Relaxed structures: Immm Na2PtO2(001) on P42/mnm MgSb2O6(100)

3 cells of Na2PtO2(001) on 1 of MgSb2O6(100), with [010] along [010]; the film is strained by +2.5% and −1.6% in the plane and +0.2% along its normal. The learned potential PET-MAD placed the film on the substrate, for up to three pairs of terminations. DFT then relaxed up to 6 Å on each side of the interface, with the rest of the substrate held and the rest of the film rigid, and the same atoms of each slab alone.

The interface (8 Mg, 24 Na, 72 O, 12 Pt and 16 Sb atoms), relaxed in r2SCAN+rVV10:
132
Lattice="4.6503 0 0 0 9.2538 0 0 0 50.4" pbc="T T F"
O 2.917 2.961 6.954
O 2.921 6.292 6.955
O 3.145 0 7.084
Mg 2.368 4.627 7.928
Sb 2.409 1.557 8.062
Sb 2.41 7.695 8.062
O 1.311 0 8.788
O 1.269 3.017 8.9
O 1.268 6.237 8.899
O 3.679 1.556 9.539
O 3.696 4.627 9.505
O 3.677 7.698 9.54
Mg 0.024 0 10.417
Sb 4.636 3.082 10.39
Sb 4.635 6.173 10.389
O 0.942 1.589 11.3
O 0.886 4.628 11.267
O 0.942 7.665 11.3
O 3.256 3.043 11.817
O 3.256 6.211 11.819
O 3.221 0.001 11.855
Sb 2.325 1.55 12.733
Mg 2.325 4.627 12.733
Sb 2.325 7.703 12.733
O 1.437 0 13.621
O 1.404 3.041 13.654
O 1.404 6.212 13.654
O 3.729 1.585 14.137
O 3.729 7.668 14.137
O 3.762 4.627 14.17
Mg 0 0 15.058
Sb 0 3.076 15.058
Sb 0 6.177 15.058
O 0.888 4.627 15.947
O 0.921 1.585 15.979
O 0.921 7.668 15.979
O 3.213 0 16.495
O 3.246 3.041 16.463
O 3.246 6.212 16.463
Sb 2.325 1.55 17.384
Mg 2.325 4.627 17.384
Sb 2.325 7.703 17.384
O 1.437 0 18.272
O 1.404 3.041 18.304
O 1.404 6.212 18.304
O 3.729 1.585 18.788
O 3.762 4.627 18.82
O 3.729 7.668 18.788
Mg 0 0 19.709
Sb 0 3.076 19.709
Sb 0 6.177 19.709
O 0.96 1.581 20.582
O 0.91 4.627 20.557
O 0.96 7.673 20.582
O 3.256 0 21.239
O 3.296 3.03 21.17
O 3.296 6.224 21.17
Mg 2.329 4.627 22.03
Sb 2.29 1.556 22.051
Sb 2.29 7.697 22.051
O 1.275 3.074 22.804
O 1.275 6.179 22.804
O 1.341 0 22.857
O 3.555 1.627 23.605
O 3.555 7.626 23.605
O 3.635 4.627 23.71
Mg 4.642 0 24.392
Sb 0.068 3.062 24.366
Sb 0.068 6.191 24.366
O 1.058 1.631 25.104
O 1.098 4.626 25.108
O 1.058 7.622 25.104
Na 1.862 0 26.272
O 3.931 3.087 26.43
O 3.931 6.165 26.43
O 4.054 9.253 26.507
Na 1.755 3.074 26.615
Na 1.755 6.179 26.616
Pt 4.036 1.534 27.784
Pt 4.002 4.626 27.765
Pt 4.036 7.718 27.784
O 4.049 3.112 29.131
O 4.048 6.139 29.131
O 4.091 9.253 29.134
Na 1.724 3.076 29.521
Na 1.724 6.168 29.521
Na 1.753 9.249 29.45
Na 4.058 1.543 30.847
Na 4.058 7.708 30.847
Na 4.048 4.625 30.867
O 1.732 1.535 31.189
O 1.724 4.622 31.193
O 1.732 7.71 31.189
Pt 1.727 3.08 32.528
Pt 1.727 6.165 32.528
Pt 1.727 9.249 32.528
O 1.724 1.537 33.873
O 1.724 4.622 33.873
O 1.724 7.706 33.873
Na 4.05 1.538 34.171
Na 4.05 4.622 34.171
Na 4.05 7.707 34.171
Na 1.726 3.079 35.568
Na 1.726 6.164 35.568
Na 1.726 9.249 35.568
O 4.051 3.079 35.866
O 4.051 6.163 35.866
O 4.051 9.248 35.866
Pt 4.052 1.538 37.211
Pt 4.052 4.623 37.211
Pt 4.052 7.707 37.211
O 4.05 3.079 38.556
O 4.05 6.164 38.556
O 4.05 9.249 38.556
Na 1.724 3.081 38.889
Na 1.724 6.166 38.889
Na 1.724 9.251 38.889
Na 4.048 1.536 40.251
Na 4.048 4.62 40.251
Na 4.048 7.705 40.251
O 1.724 1.54 40.617
O 1.724 4.625 40.617
O 1.724 7.709 40.617
Pt 1.731 3.084 41.972
Pt 1.731 6.168 41.972
Pt 1.731 9.253 41.972
O 1.745 1.541 43.293
O 1.745 4.625 43.293
O 1.745 7.71 43.293
Na 4.069 1.538 43.434
Na 4.069 4.622 43.434
Na 4.069 7.707 43.434

The strained slab of Immm Na2PtO2(001) alone (24 Na, 24 O and 12 Pt atoms), relaxed in r2SCAN+rVV10:
60
Lattice="4.6503 0 0 0 9.2538 0 0 0 30.24" pbc="T T F"
Na 1.719 3.075 6.584
Na 1.719 6.159 6.584
Na 1.719 9.244 6.584
O 4.045 3.075 6.704
O 4.045 6.159 6.704
O 4.045 9.244 6.704
Pt 4.041 1.533 8.032
Pt 4.041 4.617 8.032
Pt 4.041 7.702 8.032
O 4.037 3.075 9.387
O 4.037 6.16 9.387
O 4.037 9.244 9.387
Na 1.712 3.073 9.741
Na 1.712 6.157 9.741
Na 1.712 9.242 9.741
Na 4.037 1.532 11.107
Na 4.037 4.617 11.107
Na 4.037 7.702 11.107
O 1.712 1.53 11.438
O 1.712 4.615 11.438
O 1.712 7.7 11.438
Pt 1.71 3.073 12.776
Pt 1.71 6.157 12.776
Pt 1.71 9.242 12.776
O 1.707 1.53 14.121
O 1.707 4.614 14.121
O 1.707 7.699 14.121
Na 4.033 1.53 14.419
Na 4.033 4.615 14.419
Na 4.033 7.699 14.419
Na 1.709 3.072 15.816
Na 1.709 6.157 15.816
Na 1.709 9.241 15.816
O 4.034 3.071 16.114
O 4.034 6.156 16.114
O 4.034 9.24 16.114
Pt 4.035 1.531 17.459
Pt 4.035 4.615 17.459
Pt 4.035 7.7 17.459
O 4.033 3.072 18.804
O 4.033 6.157 18.804
O 4.033 9.241 18.804
Na 1.708 3.074 19.137
Na 1.708 6.159 19.137
Na 1.708 9.243 19.137
Na 4.032 1.528 20.499
Na 4.032 4.613 20.499
Na 4.032 7.698 20.499
O 1.707 1.533 20.865
O 1.707 4.617 20.865
O 1.707 7.702 20.865
Pt 1.714 3.076 22.22
Pt 1.714 6.161 22.22
Pt 1.714 9.245 22.22
O 1.729 1.534 23.541
O 1.729 4.618 23.541
O 1.729 7.703 23.541
Na 4.052 1.53 23.682
Na 4.052 4.615 23.682
Na 4.052 7.699 23.682
